Crystal record: CsVAs2 (Fd-3m)

This crystal was derived from RbVN2 (Fd-3m; itself a constructed crystal) by replacing Rb by Cs, then replacing N by As.

How was it computed?
The geometry is from r2SCAN (our DFT code, 500 eV cutoff) under symmetry constraints. Values from the hybrid HSE06 (our DFT code) and PBEsol (our DFT code) follow a separate relaxation.

Computing times, on virtual CPUs of a shared AMD EPYC server
Method | k-points | One run
r2SCAN (our DFT code) | 8×8×8 | 70 s on 1 CPU
r2SCAN (VASP) | 8×8×8 | not given
PBEsol (our DFT code) | 8×8×8 | 53 s on 1 CPU
OFR2 (VASP) | 8×8×8 | not given
r2SCAN+D3(BJ)-ATM+SOC (our DFT code) | 8×8×8 | 1.7 min on 2 CPUs
HSE06 (our DFT code) | 8×8×8 | 43 s on 16 CPUs
PBEsol+DMFT (w2dynamics) | 6×6×6 | not given
One run is the wall time to compute the 8-atom cell from scratch, at fixed geometry with those k-points, plus any analysis of its bands, orbitals and charges, which differs between methods. DMFT's k-points and times are for primitive cells, which can have fewer atoms, and one run covers its bands and all the iterations of its loop.

A machine-learned potential finds that this structure, once disturbed, distorts and gains at least 13 meV per atom. HSE06 tends to make a metal's bands too wide and its moments too large, so a GGA is often nearer to measurement. The density of states is a broadened average over interpolated bands, and can be 20% or more from the value at the Fermi level itself.

What does the calculation predict?
Formation energy (eV/atom): r2SCAN gives −0.424, HSE06 gives −0.335, PBEsol gives −0.227
Volume per atom (Å³): r2SCAN gives 36.11, HSE06 gives 35.71, PBEsol gives 35.59
Bulk modulus (GPa): PBEsol gives 42
Density of states at E_F (states/eV per atom): r2SCAN gives 0.51, HSE06 gives 0.42, PBEsol gives 0.57
Shear modulus (GPa): PBEsol gives 1
Highest phonon at Γ (cm⁻¹): r2SCAN gives 341, PBEsol gives 359

It has no band gap in r2SCAN, and the states at the Fermi level are mainly V d. It has none in HSE06 either. Dynamical mean-field theory (PBEsol+DMFT in w2dynamics; U = 4.9 eV and J = 0.64 eV on V d; a static U of 2 eV on As p) describes the paramagnet at 600 K. Such results depend on U and J, and some true Mott insulators stay metals. The paramagnet is a Fermi liquid. It has a mass enhancement of 1.3 and no large unscreened d moment.

What is known of its stability?
At 0 K, r2SCAN finds no imaginary vibration at the zone centre, though PBEsol finds a vibration that is very soft or unstable.

Where are the atoms?
The crystal is cubic (Fd-3m). Its primitive cell in fractional coordinates:
a, b, c = 7.42, 7.42, 7.42 Å; α, β, γ = 60°, 60°, 60°
As 0.125 0.125 0.125
As 0.625 0.125 0.125
As 0.125 0.125 0.625
As 0.125 0.625 0.125
V 0 0 0
V 0.25 0.25 0.25
Cs 0.75 0.75 0.75
Cs 0.5 0.5 0.5